Relaxed structures from a DFT study of the reaction SiH3Cl(g) → SiH3* + Cl* (dissociative adsorption) at the two atoms of one dimer (bare Ge and bare Ge) on otherwise H-covered Ge(001)-2×1

They can include metastable forms and reference structures, such as a clean host or a free molecule. Learned potentials proposed many of the starting structures, and made any amorphous part.

A slab (ClGe112H49Si), relaxed in r2SCAN+rVV10 with the first 64 atoms held:
163
Lattice="16.001 0 0 0 16.001 0 0 0 27.5" pbc="T T F"
H 2 0.829 6
H 6 0.829 6
H 10.001 0.829 6
H 14.001 0.829 6
H 2 3.171 6
H 6 3.171 6
H 10.001 3.171 6
H 14.001 3.171 6
H 2 4.829 6
H 6 4.829 6
H 10.001 4.829 6
H 14.001 4.829 6
H 2 7.171 6
H 6 7.171 6
H 10.001 7.171 6
H 14.001 7.171 6
H 2 8.83 6
H 6 8.83 6
H 10.001 8.83 6
H 14.001 8.83 6
H 2 11.172 6
H 6 11.172 6
H 10.001 11.172 6
H 14.001 11.172 6
H 2 12.83 6
H 6 12.83 6
H 10.001 12.83 6
H 14.001 12.83 6
H 2 15.172 6
H 6 15.172 6
H 10.001 15.172 6
H 14.001 15.172 6
Ge 2 2 7
Ge 6 2 7
Ge 10.001 2 7
Ge 14.001 2 7
Ge 2 6 7
Ge 6 6 7
Ge 10.001 6 7
Ge 14.001 6 7
Ge 2 10.001 7
Ge 6 10.001 7
Ge 10.001 10.001 7
Ge 14.001 10.001 7
Ge 2 14.001 7
Ge 6 14.001 7
Ge 10.001 14.001 7
Ge 14.001 14.001 7
Ge 0 2 8.414
Ge 4 2 8.414
Ge 8.001 2 8.414
Ge 12.001 2 8.414
Ge 0 6 8.414
Ge 4 6 8.414
Ge 8.001 6 8.414
Ge 12.001 6 8.414
Ge 0 10.001 8.414
Ge 4 10.001 8.414
Ge 8.001 10.001 8.414
Ge 12.001 10.001 8.414
Ge 0 14.001 8.414
Ge 4 14.001 8.414
Ge 8.001 14.001 8.414
Ge 12.001 14.001 8.414
Ge 4.033 0 9.824
Ge 7.971 0 9.824
Ge 12.034 -0.001 9.821
Ge 15.972 0 9.82
Ge 4.028 4 9.823
Ge 7.966 4.002 9.825
Ge 12.029 4.001 9.824
Ge 15.965 4.002 9.824
Ge 4.028 8 9.822
Ge 7.972 8 9.822
Ge 12.041 7.999 9.821
Ge 15.967 8 9.821
Ge 4.028 12.001 9.821
Ge 7.968 12 9.823
Ge 12.033 12.001 9.821
Ge 15.965 12.001 9.822
Ge 2.001 0.001 11.149
Ge 10.004 -0.001 11.148
Ge 1.998 4.002 11.149
Ge 1.998 7.999 11.149
Ge 10.006 7.999 11.143
Ge 1.997 12.003 11.146
Ge 10 12.006 11.148
Ge 9.996 4 11.155
Ge 6.003 0 11.324
Ge 14.005 -0.001 11.316
Ge 5.997 3.998 11.323
Ge 13.996 4.005 11.323
Ge 6.001 7.997 11.315
Ge 14.006 8 11.325
Ge 5.997 12.004 11.319
Ge 13.997 11.996 11.322
Ge 2 2.001 12.512
Ge 10.008 1.997 12.512
Ge 2 6.001 12.516
Ge 10.037 6.01 12.525
Ge 1.995 10.003 12.508
Ge 10.048 9.996 12.508
Ge 2 14.001 12.511
Ge 10.006 14.002 12.514
Ge 6.003 2.001 12.79
Ge 14.002 1.998 12.774
Ge 5.985 6.004 12.785
Ge 13.977 6.002 12.79
Ge 5.986 9.994 12.773
Ge 13.978 10 12.787
Ge 6.002 14 12.788
Ge 14.001 14.001 12.776
Ge 8.116 10.032 14.045
Ge 0.116 2 14.068
Ge 3.88 2.002 14.074
Ge 8.128 1.997 14.072
Ge 11.893 2.004 14.069
Ge 0.103 5.997 14.057
Ge 3.873 6.003 14.092
Ge 8.104 5.96 14.08
Ge 11.888 6.105 14.127
Ge 11.888 9.893 14.124
Ge 0.103 10.006 14.055
Ge 3.872 10 14.075
Ge 0.116 14.001 14.069
Ge 3.881 14.002 14.073
Ge 8.124 13.999 14.076
Ge 11.89 13.993 14.072
Ge 9.092 8 15.008
Ge 0.749 0 15.33
Ge 3.244 0.001 15.333
Ge 11.262 -0.001 15.329
Ge 0.741 4.003 15.328
Ge 3.236 3.996 15.34
Ge 8.808 3.981 15.339
Ge 11.3 4.031 15.308
Ge 0.716 8.002 15.313
Ge 3.203 8.007 15.331
Ge 0.744 11.997 15.327
Ge 3.24 12.003 15.332
Ge 8.799 12.001 15.328
Ge 11.295 11.964 15.309
Ge 8.765 15.999 15.336
Ge 11.508 8.001 15.752
H 6.088 9.024 16.582
H 0.214 0 16.772
H 3.78 0.001 16.776
H 8.229 -0.001 16.778
H 11.793 0 16.773
H 0.204 4.001 16.769
H 3.765 3.988 16.785
H 8.262 3.987 16.776
H 11.799 3.989 16.765
H 0.189 8.004 16.758
H 3.685 8.03 16.792
H 0.211 11.996 16.77
H 3.778 11.997 16.776
H 8.232 11.958 16.761
H 11.788 12.004 16.767
H 8.28 8.067 16.995
Cl 6.104 6.24 17.423
Si 6.853 8.138 17.483
H 6.868 8.624 18.877

A slab (ClGe112H49Si), relaxed in r2SCAN+rVV10 with the first 64 atoms held:
163
Lattice="16.001 0 0 0 16.001 0 0 0 27.5" pbc="T T F"
H 2 0.829 6
H 6 0.829 6
H 10.001 0.829 6
H 14.001 0.829 6
H 2 3.171 6
H 6 3.171 6
H 10.001 3.171 6
H 14.001 3.171 6
H 2 4.829 6
H 6 4.829 6
H 10.001 4.829 6
H 14.001 4.829 6
H 2 7.171 6
H 6 7.171 6
H 10.001 7.171 6
H 14.001 7.171 6
H 2 8.83 6
H 6 8.83 6
H 10.001 8.83 6
H 14.001 8.83 6
H 2 11.172 6
H 6 11.172 6
H 10.001 11.172 6
H 14.001 11.172 6
H 2 12.83 6
H 6 12.83 6
H 10.001 12.83 6
H 14.001 12.83 6
H 2 15.172 6
H 6 15.172 6
H 10.001 15.172 6
H 14.001 15.172 6
Ge 2 2 7
Ge 6 2 7
Ge 10.001 2 7
Ge 14.001 2 7
Ge 2 6 7
Ge 6 6 7
Ge 10.001 6 7
Ge 14.001 6 7
Ge 2 10.001 7
Ge 6 10.001 7
Ge 10.001 10.001 7
Ge 14.001 10.001 7
Ge 2 14.001 7
Ge 6 14.001 7
Ge 10.001 14.001 7
Ge 14.001 14.001 7
Ge 0 2 8.414
Ge 4 2 8.414
Ge 8.001 2 8.414
Ge 12.001 2 8.414
Ge 0 6 8.414
Ge 4 6 8.414
Ge 8.001 6 8.414
Ge 12.001 6 8.414
Ge 0 10.001 8.414
Ge 4 10.001 8.414
Ge 8.001 10.001 8.414
Ge 12.001 10.001 8.414
Ge 0 14.001 8.414
Ge 4 14.001 8.414
Ge 8.001 14.001 8.414
Ge 12.001 14.001 8.414
Ge 4.032 0 9.823
Ge 7.972 0 9.823
Ge 12.036 0 9.821
Ge 15.971 0 9.822
Ge 4.026 3.999 9.82
Ge 7.969 4.001 9.822
Ge 12.034 4.001 9.823
Ge 15.963 4.002 9.825
Ge 4.027 8.001 9.82
Ge 7.975 8.001 9.82
Ge 12.042 8.001 9.823
Ge 15.965 8.001 9.823
Ge 4.027 12.001 9.821
Ge 7.97 12 9.823
Ge 12.034 11.999 9.825
Ge 15.963 11.999 9.826
Ge 2.001 -0.001 11.149
Ge 10.005 0.002 11.146
Ge 1.996 4 11.148
Ge 10 3.996 11.149
Ge 1.998 8.001 11.148
Ge 10.007 8.002 11.145
Ge 1.997 12.001 11.149
Ge 10 12.003 11.152
Ge 6.002 0.001 11.319
Ge 14.004 -0.001 11.32
Ge 5.997 3.992 11.313
Ge 13.997 4.009 11.331
Ge 6.002 8.001 11.308
Ge 14.006 8.002 11.332
Ge 5.998 12.007 11.314
Ge 13.997 11.991 11.333
Ge 2 2 12.512
Ge 10.007 1.998 12.514
Ge 1.996 6.001 12.511
Ge 10.046 6.004 12.512
Ge 1.997 10 12.512
Ge 10.046 9.995 12.52
Ge 2.001 14 12.513
Ge 10.011 14.005 12.51
Ge 6.003 2 12.785
Ge 14.001 2 12.78
Ge 5.985 6 12.761
Ge 13.979 6.007 12.803
Ge 5.989 10 12.766
Ge 13.977 9.994 12.807
Ge 6.002 14.003 12.782
Ge 14.001 14 12.782
Ge 8.106 5.957 14.041
Ge 0.118 2 14.071
Ge 3.883 1.999 14.07
Ge 8.124 1.999 14.072
Ge 11.888 2.007 14.074
Ge 0.113 6.002 14.07
Ge 3.88 5.997 14.069
Ge 11.879 6.11 14.136
Ge 11.878 9.892 14.145
Ge 0.114 9.999 14.071
Ge 3.882 10.003 14.07
Ge 8.107 10.041 14.054
Ge 0.118 14 14.072
Ge 3.885 14.002 14.071
Ge 8.125 14.006 14.06
Ge 11.888 13.993 14.077
Ge 9.061 7.993 15.005
Ge 0.753 0 15.332
Ge 3.248 0 15.333
Ge 8.76 -0.001 15.332
Ge 11.257 0 15.331
Ge 0.751 4.002 15.331
Ge 3.247 3.997 15.332
Ge 8.793 3.993 15.329
Ge 11.288 4.034 15.313
Ge 0.753 8 15.334
Ge 3.25 8 15.327
Ge 0.753 11.998 15.332
Ge 3.249 12.003 15.333
Ge 8.788 12.021 15.327
Ge 11.283 11.97 15.32
Ge 11.477 7.997 15.771
H 0.22 0 16.776
H 3.786 0.002 16.775
H 11.785 0.002 16.777
H 0.222 3.999 16.775
H 3.787 4.003 16.773
H 8.224 4.029 16.759
H 11.779 3.993 16.771
H 7.95 7.824 16.802
H 0.23 7.999 16.78
H 3.797 7.999 16.769
H 0.224 11.999 16.777
H 3.79 11.997 16.774
H 8.206 12.019 16.75
H 11.772 12.015 16.78
H 8.22 15.995 16.773
H 6.488 9.738 17.106
Si 7.345 8.769 17.817
Cl 8.897 9.718 18.736
H 6.595 7.954 18.795

A slab (ClGe112H49Si), relaxed in r2SCAN+rVV10 with the first 64 atoms held:
163
Lattice="16.001 0 0 0 16.001 0 0 0 27.5" pbc="T T F"
H 2 0.829 6
H 6 0.829 6
H 10.001 0.829 6
H 14.001 0.829 6
H 2 3.171 6
H 6 3.171 6
H 10.001 3.171 6
H 14.001 3.171 6
H 2 4.829 6
H 6 4.829 6
H 10.001 4.829 6
H 14.001 4.829 6
H 2 7.171 6
H 6 7.171 6
H 10.001 7.171 6
H 14.001 7.171 6
H 2 8.83 6
H 6 8.83 6
H 10.001 8.83 6
H 14.001 8.83 6
H 2 11.172 6
H 6 11.172 6
H 10.001 11.172 6
H 14.001 11.172 6
H 2 12.83 6
H 6 12.83 6
H 10.001 12.83 6
H 14.001 12.83 6
H 2 15.172 6
H 6 15.172 6
H 10.001 15.172 6
H 14.001 15.172 6
Ge 2 2 7
Ge 6 2 7
Ge 10.001 2 7
Ge 14.001 2 7
Ge 2 6 7
Ge 6 6 7
Ge 10.001 6 7
Ge 14.001 6 7
Ge 2 10.001 7
Ge 6 10.001 7
Ge 10.001 10.001 7
Ge 14.001 10.001 7
Ge 2 14.001 7
Ge 6 14.001 7
Ge 10.001 14.001 7
Ge 14.001 14.001 7
Ge 0 2 8.414
Ge 4 2 8.414
Ge 8.001 2 8.414
Ge 12.001 2 8.414
Ge 0 6 8.414
Ge 4 6 8.414
Ge 8.001 6 8.414
Ge 12.001 6 8.414
Ge 0 10.001 8.414
Ge 4 10.001 8.414
Ge 8.001 10.001 8.414
Ge 12.001 10.001 8.414
Ge 0 14.001 8.414
Ge 4 14.001 8.414
Ge 8.001 14.001 8.414
Ge 12.001 14.001 8.414
Ge 4.032 0 9.823
Ge 7.971 0 9.823
Ge 12.035 0 9.821
Ge 15.971 0 9.821
Ge 4.027 4 9.821
Ge 7.969 4.001 9.823
Ge 12.033 4.001 9.824
Ge 15.964 4.002 9.825
Ge 4.028 8 9.821
Ge 7.973 8 9.82
Ge 12.041 8 9.823
Ge 15.966 8 9.822
Ge 4.027 12.001 9.821
Ge 7.969 12 9.823
Ge 12.032 11.999 9.824
Ge 15.964 12 9.824
Ge 2 0 11.149
Ge 10.004 -0.001 11.148
Ge 1.997 4.001 11.149
Ge 1.998 8.001 11.148
Ge 10.005 8 11.145
Ge 1.997 12.001 11.148
Ge 10 3.999 11.151
Ge 9.998 12.002 11.152
Ge 6.003 -0.001 11.321
Ge 14.004 0 11.319
Ge 5.998 3.995 11.315
Ge 13.997 4.009 11.329
Ge 6.002 8 11.311
Ge 14.006 8 11.329
Ge 5.998 12.006 11.316
Ge 13.998 11.993 11.328
Ge 1.999 2 12.511
Ge 10.007 1.997 12.511
Ge 1.997 6.001 12.512
Ge 10.04 6.006 12.519
Ge 1.997 10.001 12.511
Ge 10.037 9.993 12.518
Ge 2 14.001 12.512
Ge 10.006 14.002 12.513
Ge 6 1.999 12.783
Ge 14.001 2.001 12.779
Ge 5.986 6.002 12.769
Ge 13.979 6.005 12.801
Ge 5.987 9.999 12.769
Ge 13.981 9.996 12.797
Ge 6.002 14 12.786
Ge 14.001 14.001 12.778
Ge 0.117 2.001 14.07
Ge 3.881 2 14.071
Ge 8.122 1.996 14.067
Ge 11.888 2.007 14.073
Ge 0.112 6.003 14.067
Ge 3.878 6 14.073
Ge 8.106 5.966 14.056
Ge 11.881 6.109 14.134
Ge 11.883 9.898 14.126
Ge 0.112 9.999 14.067
Ge 3.878 10.001 14.072
Ge 8.103 10.038 14.061
Ge 0.117 14 14.07
Ge 3.882 14.001 14.071
Ge 8.124 14 14.073
Ge 11.889 13.994 14.072
Ge 9.054 8.002 15.026
Ge 0.751 0 15.33
Ge 3.247 0 15.332
Ge 8.761 0 15.333
Ge 11.257 0 15.33
Ge 0.75 4.004 15.329
Ge 3.245 3.999 15.332
Ge 8.788 3.988 15.327
Ge 11.286 4.033 15.312
Ge 0.75 8.001 15.33
Ge 3.246 8.001 15.332
Ge 0.75 11.998 15.33
Ge 3.245 12.002 15.332
Ge 8.795 12.009 15.336
Ge 11.29 11.968 15.311
Ge 11.485 8.01 15.745
H 0.218 0 16.774
H 3.783 0.002 16.774
H 8.224 0.003 16.775
H 11.787 0.001 16.775
H 0.218 4 16.773
H 3.781 3.999 16.775
H 8.215 4.002 16.758
H 11.779 3.988 16.772
H 0.22 8 16.775
H 3.783 8.004 16.774
H 0.217 11.999 16.773
H 3.783 12 16.774
H 8.232 11.983 16.769
H 11.791 12.01 16.767
Cl 7.766 7.948 17.529
H 9.859 5.961 17.782
Si 9.199 6.936 18.669
H 10.136 7.942 19.2
H 8.438 6.274 19.748
